Relaxed structures: Fm-3m Cs2TeCl6(111) on P63mc CdSe(10-10)

2 cells of Cs2TeCl6(111) on 3 of CdSe(10-10), with [10-1] along [0001]; the film is strained by +2.1% and −4.0% in the plane and +0.7% along its normal. The learned potential PET-MAD placed the film on the substrate, for up to three pairs of terminations. DFT then relaxed up to 6 Å on each side of the interface, with the rest of the substrate held and the rest of the film rigid, and the same atoms of each slab alone.

The interface (36 Cd, 48 Cl, 16 Cs, 36 Se and 8 Te atoms), relaxed in r2SCAN+rVV10:
144
Lattice="0 7.0487 0 -12.9854 0 0 0 0 57.6" pbc="T T F"
Se -10.822 4.154 6.583
Se -6.494 4.154 6.583
Se -2.165 4.154 6.583
Cd -10.818 6.536 7.42
Cd -6.49 6.536 7.42
Cd -2.161 6.536 7.42
Cd -8.657 3.524 7.932
Cd -4.328 3.524 7.932
Cd 0 3.524 7.932
Se -8.656 0.805 8.051
Se -4.327 0.805 8.051
Se 0.001 0.805 8.051
Se -8.658 4.354 10.485
Se -4.329 4.354 10.485
Se -0.001 4.354 10.485
Cd -8.656 7.003 10.571
Cd -4.328 7.003 10.571
Cd 0.001 7.003 10.571
Se -10.821 0.87 11.763
Se -6.493 0.87 11.763
Se -2.164 0.87 11.763
Cd -10.821 3.523 11.763
Cd -6.493 3.523 11.763
Cd -2.164 3.523 11.763
Se -10.821 4.394 14.262
Se -6.493 4.394 14.262
Se -2.164 4.394 14.262
Cd -10.821 7.047 14.262
Cd -6.493 7.047 14.262
Cd -2.164 7.047 14.262
Se -8.657 0.87 15.512
Se -4.329 0.87 15.512
Se 0 0.87 15.512
Cd -8.657 3.523 15.512
Cd -4.329 3.523 15.512
Cd 0 3.523 15.512
Se -8.657 4.394 18.011
Se -4.329 4.394 18.011
Se 0 4.394 18.011
Cd -8.657 7.047 18.011
Cd -4.329 7.047 18.011
Cd 0 7.047 18.011
Se -10.821 0.87 19.26
Se -6.493 0.87 19.26
Se -2.164 0.87 19.26
Cd -10.821 3.523 19.26
Cd -6.493 3.523 19.26
Cd -2.164 3.523 19.26
Se -10.821 4.394 21.759
Se -6.493 4.394 21.759
Se -2.164 4.394 21.759
Cd -10.821 7.047 21.759
Cd -6.493 7.047 21.759
Cd -2.164 7.047 21.759
Cd -0.003 3.494 22.943
Se 0 0.847 23.017
Se -8.659 0.851 23.004
Se -4.324 0.884 22.969
Cd -8.64 3.504 22.997
Cd -4.342 3.544 23.037
Cd -8.62 0.008 25.535
Cd -4.337 0.028 25.46
Se -8.602 4.347 25.521
Se -0.029 4.372 25.463
Cd -12.977 0.025 25.558
Se -4.37 4.342 25.597
Cd -10.821 3.107 26.012
Cd -2.172 3.072 26.166
Cd -6.513 3.122 26.629
Se -2.181 0.639 26.847
Se -10.8 0.71 26.839
Se -6.454 0.576 26.864
Cl -6.881 3.883 29.238
Cs -3.679 5.792 29.628
Cl -0.42 4.049 29.713
Cl -0.317 0.59 29.91
Cl -3.753 2.209 29.899
Cs -10.087 2.227 30.037
Cl -10.185 5.731 29.988
Cl -6.879 0.281 30.245
Te -5.863 2.306 31.28
Te -12.374 5.789 31.288
Cl -4.897 4.255 32.652
Cl -1.549 5.838 32.706
Cl -7.941 2.385 32.83
Cl -11.368 0.485 32.87
Cl -4.807 0.775 32.881
Cs -1.57 2.337 32.851
Cl -11.399 3.98 32.878
Cs -8.215 5.841 33.01
Cl -9.217 0.605 35.905
Cl -2.752 0.572 35.916
Cl -12.56 2.368 35.926
Cs -5.982 2.36 35.868
Cl -9.244 4.097 35.916
Cl -2.725 4.13 35.905
Cs -12.475 5.884 35.868
Cl -6.067 5.893 35.926
Te -1.677 2.351 37.391
Te -8.17 5.875 37.391
Cl -7.095 0.605 38.867
Cl -0.626 0.575 38.875
Cs -10.362 2.345 38.915
Cl -3.778 2.337 38.853
Cl -7.119 4.099 38.875
Cl -0.602 4.129 38.867
Cl -10.27 5.862 38.853
Cs -3.87 5.869 38.915
Cl -4.889 0.605 41.94
Cs -1.654 2.36 41.902
Cl -11.382 4.13 41.94
Cs -8.147 5.884 41.902
Cl -11.409 0.572 41.951
Cl -8.231 2.368 41.961
Cl -4.916 4.097 41.951
Cl -1.739 5.893 41.961
Te -10.334 2.351 43.425
Te -3.842 5.875 43.425
Cl -9.283 0.575 44.909
Cl -2.766 0.605 44.901
Cl -12.435 2.337 44.888
Cs -6.034 2.345 44.949
Cl -9.259 4.129 44.901
Cl -2.791 4.099 44.909
Cs -12.527 5.869 44.949
Cl -5.942 5.862 44.888
Cs -10.336 2.346 47.917
Cs -3.843 5.871 47.917
Cl -7.1 0.575 47.991
Cl -0.607 0.6 47.997
Cl -3.972 2.345 48.022
Cl -7.099 4.125 47.997
Cl -0.607 4.099 47.991
Cl -10.465 5.87 48.022
Te -6.058 2.347 49.517
Te -12.551 5.872 49.517
Cs -1.773 2.349 50.907
Cs -8.266 5.874 50.907
Cl -4.998 0.549 50.961
Cl -11.484 0.613 50.969
Cl -8.184 2.35 50.95
Cl -11.491 4.073 50.961
Cl -4.992 4.138 50.969
Cl -1.691 5.875 50.95

The strained slab of Fm-3m Cs2TeCl6(111) alone (48 Cl, 16 Cs and 8 Te atoms), relaxed in r2SCAN+rVV10:
72
Lattice="0 7.0487 0 -12.9854 0 0 0 0 34.56" pbc="T T F"
Cl -6.984 0.558 6.73
Cl -0.487 0.637 6.728
Cl -6.988 4.148 6.717
Cl -0.501 4.098 6.719
Cl -10.289 5.885 6.747
Cs -10.2 2.36 6.799
Cl -3.797 2.363 6.752
Cs -3.708 5.889 6.806
Te -5.926 2.36 8.174
Te -12.418 5.885 8.173
Cl -11.378 0.606 9.698
Cl -4.885 0.593 9.705
Cl -8.02 2.357 9.668
Cl -11.381 4.108 9.698
Cl -4.894 4.14 9.696
Cl -1.525 5.888 9.668
Cs -1.65 2.366 9.785
Cs -8.143 5.883 9.781
Cs -5.974 2.361 12.742
Cs -12.466 5.886 12.742
Cl -9.209 0.607 12.78
Cl -2.743 0.574 12.791
Cl -12.551 2.37 12.8
Cl -9.236 4.098 12.791
Cl -2.716 4.131 12.78
Cl -6.058 5.894 12.8
Te -1.669 2.352 14.265
Te -8.161 5.877 14.265
Cl -7.086 0.607 15.741
Cl -0.618 0.577 15.749
Cl -3.769 2.339 15.727
Cl -7.11 4.101 15.749
Cl -0.593 4.131 15.741
Cl -10.262 5.863 15.727
Cs -10.354 2.346 15.789
Cs -3.861 5.871 15.789
Cl -11.4 0.574 18.825
Cl -4.88 0.607 18.814
Cl -8.223 2.37 18.835
Cs -1.645 2.361 18.777
Cl -11.373 4.131 18.814
Cl -4.907 4.098 18.825
Cs -8.138 5.886 18.777
Cl -1.73 5.894 18.835
Te -10.325 2.352 20.299
Te -3.833 5.877 20.299
Cl -9.275 0.577 21.784
Cl -2.758 0.607 21.776
Cl -12.426 2.339 21.762
Cs -6.025 2.346 21.823
Cl -9.25 4.131 21.776
Cl -2.782 4.101 21.784
Cs -12.518 5.871 21.823
Cl -5.933 5.863 21.762
Cs -10.327 2.348 24.791
Cs -3.834 5.872 24.791
Cl -7.091 0.577 24.865
Cl -0.598 0.602 24.872
Cl -3.963 2.347 24.896
Cl -7.09 4.126 24.872
Cl -0.599 4.101 24.865
Cl -10.456 5.871 24.896
Te -6.049 2.349 26.392
Te -12.542 5.873 26.392
Cl -11.475 0.615 27.843
Cl -4.989 0.551 27.835
Cl -8.175 2.352 27.825
Cs -1.764 2.351 27.782
Cl -11.482 4.075 27.835
Cl -4.983 4.139 27.843
Cs -8.257 5.875 27.782
Cl -1.682 5.876 27.825
